Relaxed structures: Fm-3m Mg2Si(111) on Fm-3m Mg2Ge(111)

1 cell of Mg2Si(111) on 1 of Mg2Ge(111), with [01-1] along [10-1]; the film is strained by +0.3% and +0.3% in the plane and +0.0% along its normal. The learned potential PET-MAD placed the film on the substrate, for up to three pairs of terminations. DFT then relaxed up to 6 Å on each side of the interface, with the rest of the substrate held and the rest of the film rigid, and the same atoms of each slab alone.

The interface (7 Ge, 28 Mg and 7 Si atoms), relaxed in r2SCAN+rVV10:
42
Lattice="4.4848 0 0 -2.2424 3.884 0 0 0 64" pbc="T T F"
Mg -0.001 2.59 7.547
Ge 2.241 3.884 8.25
Mg 2.243 1.295 9.248
Mg 0.001 0 11.046
Ge 2.243 1.295 11.988
Mg 0 2.589 12.887
Mg 2.242 1.295 14.718
Ge 0 2.589 15.634
Mg 0 0 16.549
Mg 0 2.589 18.38
Ge 0 0 19.295
Mg 2.242 1.295 20.211
Mg 0 0 22.042
Ge 2.242 1.295 22.957
Mg 0 2.589 23.873
Mg 2.242 1.295 25.704
Ge -0.001 2.59 26.616
Mg 4.484 0 27.53
Mg -0.004 2.591 29.36
Ge 4.48 0.002 30.272
Mg 2.238 1.296 31.19
Mg 4.478 0.003 33.017
Si 2.235 1.298 33.92
Mg -0.007 2.592 34.831
Mg 2.232 1.299 36.656
Si -0.011 2.594 37.564
Mg 4.473 0.005 38.478
Mg -0.012 2.594 40.303
Si 4.473 0.005 41.215
Mg 2.231 1.299 42.127
Mg 4.473 0.005 43.952
Si 2.231 1.299 44.864
Mg -0.012 2.594 45.776
Mg 2.231 1.299 47.601
Si -0.012 2.594 48.513
Mg 4.473 0.005 49.425
Mg -0.012 2.594 51.25
Si 4.473 0.005 52.142
Mg 2.231 1.301 53.074
Mg 4.473 0.006 54.852
Si 2.23 1.3 55.841
Mg -0.014 2.595 56.511

The strained slab of Fm-3m Mg2Si(111) alone (14 Mg and 7 Si atoms), relaxed in r2SCAN+rVV10:
21
Lattice="4.4848 0 0 -2.2424 3.884 0 0 0 38.4" pbc="T T F"
Mg 4.474 0.003 7.548
Si 2.231 1.299 8.226
Mg -0.009 2.593 9.218
Mg 2.234 1.298 10.996
Si -0.01 2.592 11.929
Mg 4.475 0.002 12.819
Mg -0.01 2.592 14.643
Si 4.475 0.002 15.556
Mg 2.233 1.297 16.468
Mg 4.475 0.002 18.292
Si 2.233 1.297 19.205
Mg -0.01 2.592 20.117
Mg 2.233 1.297 21.942
Si -0.01 2.592 22.854
Mg 4.475 0.002 23.766
Mg -0.01 2.592 25.591
Si 4.475 0.003 26.483
Mg 2.233 1.298 27.414
Mg 4.475 0.004 29.193
Si 2.232 1.297 30.182
Mg -0.012 2.593 30.852
